Relaxed structures: amorphous SiO2/HfO2 with an oxide layer of 50% Li and 50% Ra

Each slab has the added oxide between SiO2 below and HfO2 above. Learned potentials melted, quenched and relaxed it. DFT then relaxed only its middle, for up to 12 steps.

A slab (Hf24Li4O102Ra4Si24), relaxed in r2SCAN:
158
Lattice="10.5 0 0 0 10.5 0 0 0 29" pbc="T T F"
O 0.076 7.246 5.237
O 2.615 6.814 5.413
O 3.907 4.44 5.817
O 7.717 6.801 5.766
O 5.443 2.107 5.903
O 1.752 9.341 5.878
O 6.523 4.466 5.954
Si 1.427 7.761 5.988
O 3.986 0.092 6.063
O 5.176 6.732 6.055
Si 3.738 6.014 6.245
Si 9.23 7.217 6.166
O 6.92 10.473 6.249
Si 5.208 3.607 6.38
O 9.103 8.836 6.351
Si 6.545 5.991 6.522
Si 5.449 0.635 6.583
Si 2.524 10.424 6.81
O 1.488 1.186 7.036
Si 8.323 10.082 7.019
O 9.348 0.839 7.221
O 9.539 5.99 7.21
O 10.342 3.313 7.25
O 1.266 7.563 7.605
Si 0.108 1.765 7.731
O 3.376 6.123 7.83
O 5.057 3.62 7.997
Si 10.142 4.735 8.031
O 5.37 0.556 8.202
O 6.45 5.825 8.173
O 2.964 9.984 8.329
O 7.96 9.428 8.446
O 1.083 5.178 8.641
Si 2.001 6.512 8.601
O 9.082 4.372 9.111
Si 5.653 4.68 9.06
Si 4.172 0.146 9.208
O 0.028 1.716 9.38
O 10.479 9.077 9.764
Si 8.827 9.3 9.825
O 6.796 3.924 9.938
O 2.035 7.238 10.023
O 3.603 1.4 10.114
O 4.604 5.111 10.213
O 4.562 9.494 10.274
O 8.605 0.242 10.538
Si 8.283 4.2 10.456
Si 9.622 1.498 10.735
O 8.284 8.033 10.69
Si 1.061 8.315 10.753
O 8.79 2.833 11.175
O 8.821 5.458 11.341
O 2.131 9.291 11.507
Si 3.589 1.798 11.717
Si 3.771 9.415 11.698
Si 4.83 4.693 11.82
Si 9.016 7.019 11.77
O 0.093 7.514 11.806
O 4.54 3.073 11.948
O 10.442 1.091 12.056
O 4.087 0.371 12.434
O 2.19 2.181 12.415
O 6.289 5.02 12.35
O 4.407 8.178 12.481
O 3.71 5.599 12.628
Li 6.559 6.832 12.933
Si 0.821 1.852 13.24
O 8.388 7.156 13.221
Si 4.073 6.916 13.523
O 0.06 3.052 13.982
Ra 8.199 4.323 14.13
Ra 9.398 9.426 14.292
Li 5.06 0.097 14.446
O 0.901 0.762 14.445
O 5.401 6.721 14.363
O 2.849 7.467 14.423
O 6.846 9.917 15.072
O 3.303 10.011 15.238
O 8.431 2.151 15.516
Si 2.566 8.62 15.55
O 0.971 8.455 15.834
O 5.12 1.507 15.862
Hf 0 1.909 16.019
O 1.954 2.804 16.195
Hf 7.045 0.883 16.37
Hf 3.206 1.23 16.51
Ra 5.896 7.77 16.575
O 9.208 0.249 16.882
O 3.149 8.152 17.046
O 1.141 0.663 17.355
O 10.274 3.382 17.448
O 0.987 5.659 17.543
Hf 1.219 7.514 17.684
O 7.063 4.818 17.79
O 3.811 5.033 17.948
O 6.779 10.143 17.983
O 3.75 0.151 18.148
O 6.969 2.288 18.093
O 3.647 2.626 18.055
Hf 1.852 3.867 18.097
Hf 8.602 3.602 18.512
Hf 5.409 3.696 18.507
Hf 10.098 0.035 18.62
O 10.267 8.464 18.628
O 4.979 7.495 19.171
Hf 3.734 9.051 19.301
O 9.055 1.753 19.36
O 1.598 2.365 19.529
O 2.272 7.55 19.467
Hf 6.973 0.774 19.632
Ra 7.712 7.268 19.628
Hf 3.664 5.974 19.701
Hf 3.33 1.446 19.801
O 5.305 2.156 19.916
O 8.895 4.635 20.102
O 2.065 4.814 20.059
O 8.634 9.936 20.141
O 5.308 4.825 20.153
O 5.287 10.038 20.239
O 2.185 10.159 20.172
Li 0.041 2.342 20.547
Li 0.592 7.556 20.501
O 0.138 0.874 21.83
O 3.628 0.874 21.83
O 7.134 0.869 21.828
O 0.141 6.121 21.811
O 3.624 6.122 21.812
O 7.134 6.115 21.809
O 0.136 3.592 22.023
O 3.636 3.593 22.023
O 7.136 3.587 22.014
O 0.139 8.846 22.013
O 3.634 8.846 22.013
O 7.136 8.842 22.006
Hf 1.885 4.709 22.301
Hf 5.386 4.703 22.297
Hf 8.886 4.703 22.297
Hf 1.886 9.965 22.31
Hf 5.386 9.959 22.305
Hf 8.887 9.959 22.306
Hf 0.136 2.122 23.417
Hf 3.636 2.123 23.416
Hf 7.136 2.12 23.413
Hf 0.138 7.369 23.397
Hf 3.634 7.371 23.398
Hf 7.136 7.368 23.392
O 1.885 0.827 23.793
O 5.386 0.824 23.783
O 8.886 0.822 23.785
O 1.886 3.271 23.836
O 5.389 3.269 23.835
O 8.882 3.267 23.834
O 1.884 6.077 23.776
O 5.384 6.075 23.763
O 8.887 6.072 23.765
O 1.886 8.519 23.829
O 5.388 8.515 23.824
O 8.885 8.512 23.823

A slab (Hf24Li4O102Ra4Si24), relaxed in r2SCAN:
158
Lattice="10.5 0 0 0 10.5 0 0 0 29" pbc="T T F"
O 3.287 2.171 5.42
O 3.533 9.895 5.364
O 1.272 0.677 5.453
O 3.229 7.18 5.713
O 9.991 2.781 5.807
O 2.45 4.68 5.931
Si 2.821 0.724 5.967
O 5.011 3.895 6.107
O 9.232 0.253 6.156
Si 0.002 1.269 6.214
O 7.404 2.807 6.263
Si 3.462 3.5 6.327
Si 3.416 8.642 6.394
Si 2.376 6.126 6.625
Si 8.826 3.444 6.735
O 8.62 5.064 6.833
O 0.836 6.633 6.787
Si 6.089 3.212 7.111
O 1.993 8.897 7.19
O 4.726 8.61 7.328
O 7.237 9.408 7.282
O 6.768 6.92 7.527
Si 8.752 9.887 7.455
O 3.221 0.674 7.573
O 9.786 8.64 7.628
Si 0.744 7.982 7.717
O 0.48 1.343 7.773
O 5.498 1.942 7.933
O 3.233 3.182 7.926
Si 7.53 5.58 7.949
Si 6.188 8.374 7.945
O 3.021 6.167 8.14
O 6.457 4.384 8.162
O 9.069 2.975 8.277
Si 3.953 1.817 8.475
O 8.807 0.345 8.775
Si 9.789 1.639 8.834
O 1.187 7.616 9.249
O 8.163 5.633 9.425
O 5.99 8.592 9.528
Si 2.48 6.665 9.612
O 3.684 1.797 10.02
Li 7.117 4.067 10.193
O 10.425 1.813 10.287
O 3.791 7.326 10.318
O 2.002 5.506 10.615
O 3.888 9.829 10.626
O 8.303 7.904 10.663
Si 4.819 8.525 10.668
Si 8.489 6.339 10.886
O 6.958 0.674 11.147
O 5.931 3.16 11.132
O 9.971 5.909 11.221
Si 3.548 0.764 11.257
Li 4.497 4.33 11.43
O 10.152 10.006 11.411
Hf 8.229 9.682 11.461
Si 0.411 0.906 11.58
O 2.018 0.766 11.717
Si 0.895 5.435 11.869
O 7.384 5.664 11.874
Si 6.149 1.83 11.971
O 0.755 3.834 12.131
O 5.586 8.467 12.075
O 4.618 1.238 12.363
O 4.838 5.441 12.816
O 10.383 1.542 12.947
O 1.253 6.274 13.147
Si 6.36 5.655 13.204
O 7.795 9.261 13.287
O 6.933 2.061 13.372
Si 0.144 3.074 13.453
Si 6.315 8.63 13.599
O 9.123 3.643 13.71
O 6.588 7.066 13.998
Si 7.696 3.136 14.336
O 6.817 4.521 14.289
Ra 3.202 7.633 14.415
O 1.067 3.263 14.698
O 5.448 9.393 14.65
Ra 3.683 3.795 15.131
Ra 10.441 5.513 15.736
O 7.837 2.538 15.793
Li 4.121 0.166 15.892
O 2.517 9.497 16.007
O 2.443 5.892 16.156
Li 1.515 0.586 16.308
O 2.988 1.776 16.466
Ra 7.655 9.29 17.066
O 9.614 0.907 17.611
O 6.557 7.004 17.736
O 4.626 10.322 17.675
Hf 8.214 2.378 17.819
O 9.283 4.186 17.833
O 9.262 7.059 17.78
O 1.45 3.968 17.862
O 3.953 4.116 17.909
O 3.985 7.414 17.878
Hf 2.914 9.192 17.907
O 6.759 3.87 18.231
Hf 2.632 5.851 18.163
Hf 2.686 2.383 18.28
O 1.454 7.784 18.257
O 1.748 0.314 18.435
Hf 7.811 5.66 18.446
O 6.861 1.142 18.487
Hf 5.399 0.223 19.448
Hf 10.492 0.662 19.406
Hf 10.391 7.405 19.402
Hf 5.37 7.464 19.397
Hf 0.106 4.017 19.451
Hf 5.215 4.128 19.476
O 6.534 9.095 19.53
O 1.169 5.737 19.635
O 4.231 2.205 19.756
O 1.225 2.334 19.783
O 9.153 2.316 19.824
O 9.681 9.294 19.791
O 3.931 5.738 19.894
O 6.461 5.758 19.946
O 3.9 9.191 19.921
O 9.166 5.715 19.991
O 5.128 0.492 21.57
O 10.379 0.482 21.584
O 5.129 3.989 21.57
O 10.381 3.984 21.587
O 5.13 7.491 21.566
O 10.381 7.486 21.587
O 2.601 0.486 21.765
O 7.853 0.495 21.777
O 2.603 3.989 21.768
O 7.855 3.992 21.775
O 2.6 7.489 21.764
O 7.857 7.494 21.776
Hf 3.719 9.239 22.049
Hf 3.72 2.238 22.051
Hf 8.971 2.242 22.071
Hf 3.719 5.741 22.051
Hf 8.972 5.742 22.071
Hf 8.971 9.244 22.069
Hf 1.139 0.484 23.164
Hf 6.38 0.494 23.159
Hf 1.14 3.986 23.166
Hf 6.381 3.993 23.158
Hf 1.139 7.487 23.166
Hf 6.381 7.494 23.155
O 5.09 2.245 23.527
O 10.349 2.236 23.539
O 5.088 5.746 23.525
O 10.344 5.734 23.544
O 5.089 9.243 23.523
O 10.344 9.242 23.543
O 2.291 2.235 23.583
O 7.532 2.245 23.593
O 2.287 5.74 23.583
O 7.529 5.744 23.588
O 2.288 9.233 23.583
O 7.529 9.245 23.589

A slab (Hf24Li4O102Ra4Si24), relaxed in r2SCAN:
158
Lattice="10.5 0 0 0 10.5 0 0 0 28" pbc="T T F"
O 6.418 1.572 5.003
O 6.151 4.342 5.029
O 4.098 6.416 5.004
O 1.29 6.825 5.049
O 9.166 7.465 5.149
O 8.534 3.008 5.176
O 7.341 9.453 5.31
O 0.769 2.7 5.575
Si 6.956 3.012 5.573
O 10.021 4.987 5.638
Si 5.498 5.743 5.637
O 6.619 6.899 5.58
O 4.811 10.078 5.568
Si 2.75 7.057 5.743
Si 6.309 0.128 5.763
Si 10.364 6.546 5.779
Si 7.791 7.989 5.863
O 2.642 0.963 6.033
Si 9.867 3.431 5.984
O 2.774 8.665 5.974
Si 3.431 10.082 6.397
Si 2.055 2.389 6.531
O 3.116 3.634 6.552
O 5.06 5.32 7.143
O 2.64 6.227 7.137
O 6.863 2.955 7.206
O 6.517 0.387 7.348
O 10.346 6.828 7.39
Si 3.524 4.917 7.496
O 8.091 8.083 7.471
O 9.66 3.035 7.558
O 3.594 10.123 8.004
O 1.585 2.335 8.089
Si 6.589 1.735 8.233
Si 9.029 7.041 8.31
O 8.13 5.674 8.484
Si 0.263 3.068 8.775
O 3.517 4.617 9.034
O 5.281 2.015 9.133
O 7.768 1.376 9.296
O 0.422 4.612 9.311
Li 6.267 8.551 9.562
Si 3.184 9.869 9.555
O 9.862 7.121 9.734
O 1.593 9.595 9.797
O 4.021 8.481 9.9
Si 7.452 5.661 9.995
O 10.389 2.234 10.074
O 6.093 4.742 10.111
O 9.394 9.935 10.229
Si 4.468 4.644 10.332
O 7.25 7.209 10.277
Si 10.237 5.63 10.39
O 3.658 0.601 10.516
Si 8.128 0.469 10.584
Si 4.743 1.853 10.689
O 8.753 5.085 10.895
Si 0.386 9.751 10.887
O 6.883 9.916 10.883
O 3.967 3.272 11.036
O 3.979 5.951 11.131
Si 4.026 7.551 11.274
Li 8.622 8.044 11.476
O 0.788 5.984 11.565
Si 10.25 1.935 11.688
O 0.715 0.556 11.798
O 8.702 1.4 11.78
O 5.808 1.773 11.846
O 5.419 7.89 11.946
O 0.211 8.494 11.91
O 2.689 7.933 12.08
Si 6.322 9.196 12.319
Li 2.157 1.763 12.477
Si 1.209 7.292 12.469
O 0.363 2.93 12.728
O 7.647 8.796 13.141
O 5.331 10.049 13.195
O 3.361 1.592 13.765
Hf 5.358 1.644 13.946
O 1.212 7.033 14.007
O 7.327 1.053 14.343
Ra 2.679 4.151 14.724
Ra 8.164 3.526 14.836
Ra 2.976 9.581 14.795
O 5.411 3.411 14.911
Hf 6.984 9.669 15.017
O 5.76 8.072 15.417
O 5.251 0.258 15.555
Ra 10.415 7.476 16.384
O 8.214 9.351 16.539
O 1.329 5.066 16.773
O 6.461 5.548 16.88
O 3.918 5.594 16.862
O 3.857 2.271 17.047
O 9.073 2.387 16.995
O 9.095 5.257 16.978
O 6.384 2.128 17.139
Hf 5.205 7.224 17.129
O 4.143 9.119 17.247
O 1.401 9.705 17.195
O 1.129 2.12 17.334
Hf 5.314 3.886 17.286
Li 10.494 0.614 17.441
Hf 5.012 0.587 17.503
Hf 10.483 3.8 17.637
O 6.673 7.562 18.416
Hf 7.85 2.101 18.549
Hf 2.53 5.636 18.487
Hf 7.835 5.67 18.487
O 1.465 7.298 18.462
Hf 2.579 2.357 18.621
Hf 2.587 8.965 18.559
Hf 7.994 9.159 18.599
O 6.565 0.163 18.677
O 6.687 3.932 18.78
O 9.169 0.378 19.004
O 3.556 0.474 19.013
O 3.962 3.94 18.964
O 3.95 7.252 18.982
O 9.101 7.431 18.993
O 9.133 3.864 19.141
O 1.387 3.994 19.106
O 2.708 2.146 20.7
O 7.958 2.145 20.703
O 2.708 5.648 20.7
O 7.958 5.646 20.702
O 2.709 9.145 20.7
O 7.959 9.144 20.702
O 5.237 2.145 20.898
O 10.486 2.143 20.902
O 5.237 5.644 20.897
O 10.486 5.642 20.901
O 5.237 9.145 20.897
O 10.487 9.143 20.899
Hf 4.126 0.396 21.184
Hf 9.375 0.391 21.187
Hf 4.125 3.895 21.183
Hf 9.374 3.892 21.188
Hf 4.124 7.394 21.183
Hf 9.374 7.392 21.188
Hf 1.462 2.142 22.287
Hf 6.711 2.143 22.288
Hf 1.462 5.641 22.287
Hf 6.711 5.644 22.288
Hf 1.463 9.141 22.286
Hf 6.71 9.144 22.287
O 0.317 0.391 22.713
O 2.759 0.394 22.657
O 5.566 0.395 22.709
O 8.008 0.393 22.66
O 0.316 3.892 22.715
O 2.757 3.894 22.655
O 5.566 3.896 22.711
O 8.007 3.895 22.661
O 0.318 7.392 22.712
O 2.758 7.395 22.659
O 5.566 7.395 22.709
O 8.007 7.395 22.662

A slab (Hf24Li4O102Ra4Si24), relaxed in r2SCAN:
158
Lattice="10.5 0 0 0 10.5 0 0 0 29" pbc="T T F"
O 2.559 4.74 5.318
O 4.433 6.752 5.332
O 5.259 4.156 5.388
O 10.474 4.151 5.655
Si 4.066 5.213 5.766
O 2.59 8.597 5.765
O 5.133 9.379 5.828
O 5.955 1.586 5.873
O 10.284 9.016 6.043
O 7.864 3.404 6.066
Si 4.122 8.143 6.171
Si 6.244 3.152 6.252
Si 1.242 4.993 6.27
O 0.971 6.608 6.301
O 7.634 10.082 6.329
Si 6.064 0.06 6.486
Si 1.165 8.214 6.472
Si 9.262 3.897 6.73
Si 8.955 9.348 6.968
O 3.843 5.244 7.365
O 9.126 5.378 7.372
O 8.441 7.936 7.542
O 5.896 3.523 7.798
O 1.379 4.453 7.821
O 4.256 7.725 7.769
O 9.848 2.943 7.944
O 5.434 0.229 7.986
O 1.408 8.662 8.005
O 6.817 6.023 8.146
Si 8.358 6.497 8.222
O 9.446 10.3 8.182
Si 3.867 6.323 8.559
Li 0.62 0.565 8.842
Li 8.452 1.081 8.934
Si 0.545 3.571 8.919
Si 6.134 4.733 8.859
O 1.318 2.324 9.489
O 4.824 5.481 9.538
O 2.626 6.792 9.461
Si 1.594 8.039 9.52
Si 5.42 0.648 9.558
O 8.682 6.47 9.786
O 4.712 1.978 9.908
O 0.053 4.635 10.002
Li 3.06 2.533 10.097
O 7.033 0.566 10.202
O 6.869 4.241 10.217
O 4.747 9.861 10.339
O 0.424 7.317 10.384
O 1.918 9.34 10.425
Si 9.995 6.018 10.569
Si 6.367 4.754 11.72
Si 7.234 0.03 11.752
O 0.564 0.583 11.774
O 6.543 6.4 11.775
O 7.347 8.904 11.885
Si 4.564 9.919 11.937
Si 1.644 9.869 11.96
O 9.756 5.635 12.127
O 3.133 0.009 12.423
O 9.921 2.899 12.432
O 5.026 4.294 12.385
O 5.806 0.347 12.543
O 8.495 0.697 12.504
Si 6.339 7.779 12.544
O 4.808 8.396 12.472
O 7.591 4.148 12.678
Si 10.027 1.307 12.813
Si 9.176 4.273 12.898
O 1.293 8.822 13.086
Ra 1.346 6.356 14.074
O 6.655 7.671 14.126
O 10.457 0.977 14.309
O 9.552 4.618 14.405
Ra 5.455 3.669 14.849
Ra 2.117 10.139 15.428
O 2.998 4.556 15.452
Si 6.391 7.069 15.64
Ra 8.557 10.154 15.646
O 7.176 5.637 15.71
O 4.797 7.122 16.044
O 7.775 2.919 16.208
O 0.842 8.043 16.218
Hf 8.936 4.596 16.323
O 0.547 4.816 16.456
O 7.168 8.116 16.586
Si 2.107 4.617 16.753
O 2.43 5.929 17.79
O 2.648 0.825 17.906
O 8.997 0.858 17.928
O 2.47 3.458 17.867
O 9.151 6.125 17.921
O 5.841 0.976 18.018
O 5.636 3.458 17.995
O 9.307 8.679 18.049
O 9.353 3.514 18.058
Hf 4.196 7.229 18.053
Hf 0.572 7.606 18.12
Hf 7.584 2.364 18.2
O 5.99 6.148 18.191
O 2.648 8.542 18.374
Hf 4.101 2.191 18.501
Hf 7.58 7.559 18.519
Li 0.416 2.405 18.655
O 5.438 8.631 18.724
Hf 2.206 10.24 19.542
Hf 9.375 10.207 19.52
Hf 5.81 4.789 19.613
Hf 9.404 4.86 19.607
O 0.587 9.031 19.618
Hf 6.018 10.282 19.645
O 7.561 3.764 19.732
Hf 2.278 4.798 19.673
O 0.628 3.787 19.918
O 4.041 6.234 19.949
O 0.64 6.298 19.891
O 7.661 9.074 19.869
O 0.615 0.981 19.996
O 4.009 3.591 19.963
O 4.12 0.784 20.054
O 7.599 1.1 20.057
O 7.682 6.267 20.121
O 2.359 5.116 21.715
O 5.861 5.116 21.715
O 9.362 5.116 21.714
O 2.361 10.365 21.716
O 5.859 10.366 21.716
O 9.363 10.365 21.717
O 2.361 2.391 21.909
O 5.861 2.391 21.911
O 9.358 2.392 21.908
O 2.36 7.643 21.907
O 5.861 7.643 21.91
O 9.36 7.642 21.908
Hf 0.609 1.276 22.198
Hf 4.11 1.276 22.199
Hf 7.609 1.277 22.2
Hf 0.609 6.526 22.197
Hf 4.11 6.527 22.197
Hf 7.61 6.527 22.198
Hf 2.361 3.862 23.298
Hf 5.861 3.863 23.298
Hf 9.36 3.863 23.298
Hf 2.36 9.112 23.299
Hf 5.861 9.113 23.3
Hf 9.361 9.112 23.3
O 0.609 2.715 23.721
O 4.11 2.715 23.724
O 7.61 2.715 23.727
O 0.609 5.157 23.671
O 4.109 5.157 23.671
O 7.612 5.156 23.671
O 0.611 7.964 23.723
O 4.109 7.965 23.723
O 7.611 7.964 23.725
O 0.611 10.407 23.674
O 4.11 10.406 23.675
O 7.61 10.405 23.674

A slab (Hf24Li4O102Ra4Si24), relaxed in r2SCAN:
158
Lattice="10.5 0 0 0 10.5 0 0 0 29" pbc="T T F"
O 8.712 0.802 5.398
O 0.924 1.578 5.513
O 3.571 0.845 5.565
O 9.361 3.34 5.64
O 3.072 6.178 5.554
O 2.744 3.464 5.654
O 8.337 8.736 5.84
O 6.132 10.405 5.796
Si 9.87 1.815 5.978
O 0.664 5.128 5.961
O 8.807 6.131 6.05
O 4.128 8.732 6.024
Si 2.43 1.911 6.082
Si 7.721 10.218 6.142
Si 2.249 4.91 6.202
Si 4.583 10.281 6.323
Si 9.651 4.77 6.384
Si 3.612 7.319 6.61
Si 8.448 7.494 6.88
O 4.711 6.505 7.488
O 9.931 1.533 7.581
O 7.008 7.413 7.574
O 2.352 7.602 7.62
O 2.51 1.845 7.709
O 2.392 4.998 7.827
O 7.852 10.403 7.754
O 4.439 0.126 7.926
O 9.295 4.494 7.956
O 9.434 7.773 8.158
O 7.606 2.42 8.25
O 6.715 4.896 8.338
Si 6.062 6.389 8.349
Si 8.604 1.15 8.435
Si 3.667 1.329 8.728
Si 7.96 3.932 8.709
Si 2.115 6.365 8.659
Li 1.096 1.417 9.112
O 4.771 2.489 9.104
O 0.636 6.296 9.27
Si 9.987 7.379 9.567
O 2.719 0.97 9.942
O 5.922 6.716 9.944
O 9.068 0.974 9.965
O 2.977 6.578 10.067
O 8.471 3.954 10.244
O 10.456 8.79 10.164
O 8.835 6.739 10.462
Si 4.595 3.02 10.636
O 3.145 3.777 10.713
O 5.779 4.114 10.777
O 0.529 3.617 11.011
Si 5.935 5.646 11.217
Li 6.113 8.496 11.339
O 4.479 9.481 11.334
Si 9.481 3.823 11.503
Si 8.714 0.922 11.602
Si 3.109 6.414 11.692
Li 2.633 1.174 11.752
O 4.673 1.928 11.787
Si 1.947 3.794 11.808
Si 0.122 9.047 11.763
O 1.615 9.68 11.779
O 7.2 0.528 11.867
O 7.213 5.817 12.133
O 4.621 6.014 12.07
Si 8.761 6.657 12.097
O 9.038 2.419 12.221
Si 3.141 9.309 12.185
O 9.714 10.31 12.21
O 2.039 5.354 12.36
O 9.486 5.141 12.502
O 10.339 7.576 12.452
O 2.888 7.735 12.626
O 7.98 8.004 12.64
Hf 5.459 0.366 12.892
O 2.123 2.636 12.889
O 3.364 10.451 13.346
O 5.844 8.957 13.556
Li 1.022 6.117 13.957
Si 7.28 8.386 14.063
O 5.27 1.408 14.522
Hf 3.296 2.195 14.6
O 4.294 3.972 14.704
Ra 6.926 4.357 14.672
O 7.297 7.095 15.039
O 7.984 9.509 14.989
Ra 3.443 8.591 15.549
O 2.036 3.34 15.692
O 1.76 6.191 15.735
O 2.768 0.957 16.107
Hf 3.424 4.879 16.297
O 4.534 6.434 16.774
Hf 7.704 8.481 16.768
O 5.712 8.781 16.917
O 7.063 3.684 16.993
Hf 1.268 2.157 17.205
Ra 5.715 0.959 17.42
O 9.595 7.362 17.433
O 10.436 3.65 17.459
O 4.535 3.718 17.588
Hf 1.045 6.437 17.608
O 0.15 0.583 17.659
O 7.983 10.13 17.85
O 2.308 7.801 17.958
O 2.338 4.972 18.17
Hf 5.144 7.396 18.529
O 7.136 7.453 18.534
O 2.458 2.177 18.758
Hf 6.487 3.902 18.783
Hf 9.271 0.452 19.105
O 7.982 2.347 19.073
Hf 9.498 3.748 19.171
Hf 3.508 3.742 19.309
O 7.994 5.178 19.261
Hf 8.92 7.093 19.334
Ra 2.381 9.992 19.313
O 5.109 5.493 19.574
O 10.475 5.74 19.568
O 4.89 8.987 19.635
O 5.168 2.495 19.713
O 9.989 9.09 19.727
O 10.443 2.08 19.824
O 3.796 0.375 21.39
O 9.049 0.369 21.389
O 3.797 3.862 21.381
O 9.051 3.88 21.381
O 3.802 7.351 21.387
O 9.054 7.38 21.38
O 1.075 0.371 21.595
O 6.321 0.372 21.585
O 1.074 3.873 21.583
O 6.326 3.871 21.569
O 1.081 7.374 21.58
O 6.327 7.368 21.57
Hf 5.205 2.123 21.871
Hf 10.462 2.123 21.873
Hf 5.206 5.618 21.865
Hf 10.461 5.626 21.866
Hf 5.213 9.117 21.869
Hf 10.461 9.121 21.878
Hf 2.546 0.369 22.979
Hf 7.793 0.373 22.969
Hf 2.546 3.869 22.97
Hf 7.79 3.876 22.961
Hf 2.545 7.365 22.972
Hf 7.795 7.371 22.961
O 3.836 2.122 23.347
O 9.082 2.13 23.335
O 3.835 5.609 23.341
O 9.082 5.63 23.332
O 3.837 9.113 23.335
O 9.085 9.122 23.345
O 1.395 2.124 23.404
O 6.643 2.128 23.394
O 1.392 5.624 23.399
O 6.641 5.622 23.39
O 1.397 9.116 23.409
O 6.646 9.119 23.393

A slab (Hf24Li4O102Ra4Si24), relaxed in r2SCAN:
158
Lattice="10.5 0 0 0 10.5 0 0 0 29" pbc="T T F"
O 4.519 5.859 5.348
O 6.736 7.377 5.487
O 4.384 8.617 5.45
O 4.951 3.143 5.683
O 8.844 5.83 5.826
O 5.227 0.574 5.885
Si 5.155 7.275 5.871
O 8.979 3.137 6.024
O 2.621 10.382 6.137
O 0.638 4.596 6.282
Si 4.517 4.554 6.339
Si 8.043 7.101 6.422
Si 4.161 9.939 6.357
O 8.569 0.456 6.531
Si 9.541 4.578 6.541
O 9.036 8.365 6.484
O 1.422 2.11 6.592
Si 5.426 1.963 6.7
Si 8.461 1.982 7.046
O 3.075 4.313 7.033
Si 1.624 3.633 7.146
Si 1.598 0.597 7.173
O 6.899 2.22 7.265
Si 9.264 9.726 7.321
O 5.689 4.797 7.446
O 0.322 10.137 7.365
O 5.017 7.252 7.498
O 7.51 6.721 7.92
O 4.37 9.854 7.996
O 4.508 1.939 8.054
O 9.303 4.631 8.175
Si 6.006 6.187 8.219
O 9.339 2.092 8.428
Li 3.495 8.098 8.591
O 2.257 0.732 8.651
O 1.1 3.578 8.7
Si 3.866 0.668 8.837
O 8.564 9.489 8.788
O 2.08 7.071 8.983
Si 10.008 3.449 9.06
O 5.77 6.138 9.802
Li 2.342 3.85 10.234
O 4.253 0.444 10.36
Si 8.448 9.501 10.375
Si 2.238 6.583 10.452
O 9.837 3.722 10.613
O 3.421 5.382 10.551
O 6.883 9.23 10.74
O 8.84 0.491 10.874
O 2.848 2.521 11.114
Si 4.948 5.542 11.094
O 0.993 5.746 11.145
O 9.309 8.409 11.23
O 2.8 7.838 11.377
O 5.703 4.245 11.625
Si 3.665 1.32 11.691
Si 10.235 4.881 11.703
O 8.978 5.875 11.933
O 7.564 2.497 12.127
Si 8.362 1.115 12.292
O 4.838 6.568 12.339
Si 6.596 9.168 12.342
O 5.06 1.831 12.441
Si 8.911 7.408 12.501
Si 6.103 3.021 12.622
Si 3.855 7.889 12.63
O 5.035 9.055 12.661
O 2.999 0.446 12.829
O 7.358 7.827 12.912
O 0.127 4.062 13.036
O 7.409 10.455 12.992
O 9.738 1.423 13.093
O 9.793 7.604 13.798
Ra 1.11 9.783 13.926
Si 10.267 2.74 13.965
O 3.111 7.812 14.014
O 6.121 3.389 14.194
O 1.028 2.31 14.813
O 9.014 3.147 14.87
Ra 3.656 2.257 15.169
Ra 5.334 6.689 15.278
Li 9.029 8.351 15.348
Hf 7.364 3.124 15.88
Ra 0.785 6.099 15.934
O 7.227 5.104 16.112
O 3.395 5.16 16.094
O 0.004 8.914 16.163
O 6.965 1.155 16.414
Li 1.024 1.973 16.64
O 2.136 0.22 16.656
O 2.361 3.074 17.59
O 5.333 8.91 17.617
O 8.463 3.456 17.651
O 5.525 3.56 17.69
O 5.45 6.134 17.846
O 2.096 8.415 17.801
Hf 0.435 9.825 17.778
O 8.928 6.498 17.914
Hf 6.83 10.377 17.94
Hf 3.595 4.824 17.998
O 8.683 9.478 17.951
Hf 7.309 5.205 18.137
Hf 3.454 10.002 18.058
O 10.4 1.357 18.293
O 4.918 0.87 18.401
O 1.704 5.69 18.37
O 2.162 0.467 19.231
O 7.311 1.264 19.317
Hf 1.778 2.385 19.334
Hf 8.968 2.468 19.273
Hf 5.386 7.543 19.335
Hf 8.679 7.892 19.293
Hf 5.562 2.498 19.364
Hf 2.058 7.294 19.436
O 3.781 6.269 19.631
O 0.16 8.582 19.627
O 7.137 6.543 19.701
O 3.664 3.393 19.801
O 7.187 3.782 19.847
O 3.684 8.833 19.813
O 6.958 9.031 19.792
O 0.127 3.494 19.894
O 1.895 2.447 21.508
O 5.387 2.445 21.509
O 8.881 2.444 21.51
O 1.891 7.703 21.483
O 5.384 7.698 21.487
O 8.883 7.7 21.484
O 1.891 4.973 21.693
O 5.386 4.971 21.703
O 8.887 4.97 21.699
O 1.893 10.23 21.681
O 5.396 10.228 21.684
O 8.891 10.228 21.682
Hf 0.139 3.859 21.991
Hf 3.638 3.855 21.995
Hf 7.136 3.857 21.997
Hf 0.142 9.113 21.962
Hf 3.643 9.111 21.963
Hf 7.141 9.11 21.966
Hf 1.894 1.189 23.085
Hf 5.394 1.189 23.088
Hf 8.892 1.189 23.087
Hf 1.89 6.451 23.072
Hf 5.387 6.451 23.079
Hf 8.888 6.451 23.074
O 0.138 7.743 23.433
O 3.636 7.743 23.441
O 7.136 7.743 23.442
O 0.143 0.041 23.5
O 3.644 0.039 23.5
O 7.145 0.04 23.505
O 0.141 2.484 23.461
O 3.64 2.483 23.47
O 7.136 2.485 23.471
O 0.141 5.303 23.508
O 3.635 5.301 23.516
O 7.139 5.304 23.514
